Relaxed structures: P-3m1 Ba3MgNb2O9(0001) on Fd-3m ZnGa2O4(111)

2 cells of Ba3MgNb2O9(0001) on 2 of ZnGa2O4(111), with [2-1-10] along [1-10]; the film is strained by +2.1% and +2.1% in the plane and −0.9% along its normal. The learned potential PET-MAD placed the film on the substrate, for up to three pairs of terminations. DFT then relaxed up to 6 Å on each side of the interface, with the rest of the substrate held and the rest of the film rigid, and the same atoms of each slab alone.

The strained slab of P-3m1 Ba3MgNb2O9(0001) alone (18 Ba, 6 Mg, 12 Nb and 54 O atoms), relaxed in r2SCAN+rVV10:
90
Lattice="-2.9424 5.0964 0 -8.8272 -5.0964 0 0 0 33.6" pbc="T T F"
Mg -2.958 4.137 6.848
O -10.242 -0.1 7.415
O -1.518 -0.036 7.409
O -2.982 2.372 7.404
Ba -6.033 2.371 7.526
O -5.901 -2.736 7.598
Ba -8.671 -2.566 7.593
O -7.414 -0.057 7.604
O -4.325 -0.098 7.577
Nb -8.819 0.746 8.473
Nb -2.979 0.73 8.461
Ba -5.88 -0.951 9.726
O -7.404 -3.522 9.791
O -8.854 -0.986 9.793
O -2.893 -0.963 9.759
O -7.333 1.616 9.797
O -4.4 1.615 9.756
O -1.436 1.626 9.756
Ba -2.953 4.138 9.964
Nb -8.826 -2.652 11.04
Nb -5.904 2.435 11.051
O -8.83 -4.291 12.079
O -10.244 -1.834 12.081
O -7.419 -1.841 12.085
O -4.36 -1.834 12.081
Ba -8.831 0.742 12.113
Ba -2.946 0.742 12.113
O -5.887 0.806 12.079
O -4.477 3.256 12.085
Mg -5.888 -0.956 13.298
Mg -2.946 4.14 13.298
Ba -8.83 -2.654 14.482
O -5.892 -2.718 14.515
O -10.243 -0.073 14.517
O -7.415 -0.075 14.514
O -4.359 -0.073 14.517
O -1.53 -0.075 14.514
Ba -5.887 2.442 14.482
O -2.95 2.378 14.515
Nb -8.829 0.744 15.541
Nb -2.944 0.744 15.541
O -7.359 -3.503 16.802
O -8.826 -0.956 16.8
Ba -5.888 -0.955 16.8
O -2.941 -0.956 16.8
O -7.359 1.594 16.799
O -4.417 1.594 16.802
O -1.475 1.594 16.799
Ba -2.945 4.141 16.8
Nb -8.83 -2.655 18.058
Nb -5.888 2.441 18.058
O -8.83 -4.291 19.084
O -10.244 -1.834 19.085
O -7.419 -1.841 19.089
O -4.36 -1.834 19.085
Ba -8.831 0.742 19.117
Ba -2.946 0.742 19.117
O -5.887 0.806 19.084
O -4.477 3.256 19.089
Mg -5.888 -0.956 20.303
Mg -2.946 4.14 20.303
Ba -8.83 -2.654 21.486
O -5.892 -2.718 21.519
O -10.243 -0.073 21.521
O -7.415 -0.075 21.519
O -4.359 -0.073 21.521
O -1.53 -0.075 21.519
Ba -5.887 2.442 21.486
O -2.95 2.378 21.519
Nb -8.835 0.742 22.565
Nb -2.931 0.753 22.552
Ba -5.886 -0.955 23.628
O -7.313 -3.491 23.809
O -2.979 -0.957 23.846
O -8.795 -0.924 23.809
O -7.402 1.571 23.84
O -4.434 1.557 23.846
O -1.501 1.581 23.803
Ba -2.953 4.136 23.88
Nb -8.844 -2.661 25.123
Nb -5.853 2.462 25.138
O -8.832 -4.277 25.992
O -10.234 -1.844 26
Ba -8.994 0.649 26.011
O -4.485 3.246 26.029
Ba -2.802 0.828 26.085
O -7.409 -1.837 26.183
O -4.35 -1.844 26.203
O -5.895 0.818 26.198
Mg -5.877 -0.95 26.744
